Relaxed structures: Fm-3m Pt(111) on Fm-3m Ir(111)

7 cells of Pt(111) on 7 of Ir(111), with [1-32] along [2-31]; the film is strained by −2.6% and −2.6% in the plane and +3.7% along its normal. The learned potential PET-MAD placed the film on the substrate, for up to three pairs of terminations. DFT then relaxed up to 6 Å on each side of the interface, with the rest of the substrate held and the rest of the film rigid, and the same atoms of each slab alone.

The interface (Ir42Pt42), relaxed in r2SCAN+rVV10:
84
Lattice="-1.355 7.0409 0 -5.4201 -4.694 0 0 0 38.4" pbc="T T F"
Ir -5.416 -1.566 6.606
Ir -2.706 -1.566 6.606
Ir -4.061 0.781 6.606
Ir -1.351 0.781 6.606
Ir -5.416 3.128 6.606
Ir -2.706 3.128 6.606
Ir -1.351 5.475 6.606
Ir -5.417 -3.131 8.771
Ir -4.062 -0.784 8.771
Ir -1.352 -0.784 8.771
Ir -5.417 1.563 8.771
Ir -2.707 1.563 8.771
Ir -4.062 3.91 8.771
Ir -1.352 3.91 8.771
Ir -4.065 -2.347 10.973
Ir -5.42 0 10.973
Ir -2.71 0 10.973
Ir 0 0 10.973
Ir -4.065 2.347 10.973
Ir -1.355 2.347 10.973
Ir -2.71 4.694 10.973
Ir -5.413 -1.563 13.204
Ir -2.704 -1.564 13.188
Ir -4.058 0.781 13.204
Ir -1.348 0.784 13.204
Ir -5.412 3.128 13.188
Ir -2.702 3.131 13.188
Ir -1.347 5.477 13.203
Ir -5.407 -3.132 15.412
Ir -4.068 -0.784 15.424
Ir -1.353 -0.787 15.412
Ir -5.41 1.555 15.426
Ir -2.706 1.57 15.411
Ir -4.059 3.912 15.406
Ir -1.345 3.919 15.423
Ir -4.053 -2.354 17.584
Ir -2.696 0.008 17.558
Ir -0.003 0.004 17.557
Ir -1.347 2.336 17.554
Ir -4.055 2.358 17.581
Ir -2.709 4.691 17.586
Ir -5.41 -0.002 17.687
Pt -4.019 3.9 19.886
Pt -4.808 -1.468 19.99
Pt -4.388 1.212 19.979
Pt -1.506 4.928 19.979
Pt -5.184 -4.144 20.067
Pt -2.276 -0.451 20.064
Pt -1.88 2.225 20.069
Pt -4.186 -2.897 22.343
Pt -3.439 2.456 22.342
Pt -3.028 5.122 22.341
Pt -3.811 -0.222 22.381
Pt -1.292 0.778 22.426
Pt -5.941 1.441 22.376
Pt -0.899 3.46 22.381
Pt -5.715 -2.667 24.726
Pt -3.2 -1.662 24.708
Pt -5.335 0.014 24.717
Pt -2.822 1.026 24.727
Pt -4.95 2.701 24.702
Pt -2.435 3.699 24.704
Pt -2.046 6.38 24.727
Pt -5.126 -4.106 27.052
Pt -4.739 -1.423 27.052
Pt -2.222 -0.417 27.052
Pt -4.352 1.259 27.052
Pt -1.835 2.265 27.052
Pt -3.965 3.941 27.052
Pt -1.448 4.947 27.052
Pt -4.155 -2.879 29.391
Pt -3.768 -0.197 29.391
Pt -1.252 0.809 29.391
Pt -5.897 1.479 29.391
Pt -3.381 2.485 29.391
Pt -0.864 3.491 29.391
Pt -2.994 5.168 29.391
Pt -5.707 -2.658 31.773
Pt -3.191 -1.652 31.773
Pt -5.32 0.024 31.773
Pt -2.803 1.03 31.773
Pt -4.933 2.706 31.773
Pt -2.416 3.712 31.773
Pt -2.029 6.395 31.773

The strained slab of Fm-3m Pt(111) alone (Pt42), relaxed in r2SCAN+rVV10:
42
Lattice="-1.355 7.0409 0 -5.4201 -4.694 0 0 0 25.6" pbc="T T F"
Pt -5.173 -4.146 6.954
Pt -4.786 -1.463 6.953
Pt -2.269 -0.458 6.954
Pt -4.399 1.219 6.953
Pt -1.882 2.225 6.954
Pt -4.012 3.901 6.953
Pt -1.495 4.907 6.953
Pt -4.189 -2.913 9.303
Pt -3.802 -0.231 9.303
Pt -1.286 0.775 9.304
Pt -5.932 1.445 9.304
Pt -3.415 2.451 9.303
Pt -0.899 3.457 9.303
Pt -3.028 5.133 9.303
Pt -5.71 -2.675 11.639
Pt -3.193 -1.669 11.638
Pt -5.323 0.008 11.638
Pt -2.806 1.014 11.639
Pt -4.936 2.69 11.639
Pt -2.419 3.696 11.639
Pt -2.032 6.378 11.639
Pt -5.112 -4.12 13.966
Pt -4.725 -1.437 13.966
Pt -2.208 -0.432 13.966
Pt -4.338 1.245 13.966
Pt -1.821 2.251 13.966
Pt -3.95 3.927 13.966
Pt -1.434 4.933 13.966
Pt -4.141 -2.893 16.305
Pt -3.754 -0.211 16.305
Pt -1.237 0.795 16.305
Pt -5.883 1.465 16.305
Pt -3.367 2.471 16.305
Pt -0.85 3.477 16.305
Pt -2.98 5.153 16.305
Pt -5.693 -2.672 18.688
Pt -3.176 -1.666 18.688
Pt -5.306 0.01 18.688
Pt -2.789 1.016 18.688
Pt -4.918 2.692 18.688
Pt -2.402 3.698 18.688
Pt -2.015 6.38 18.688
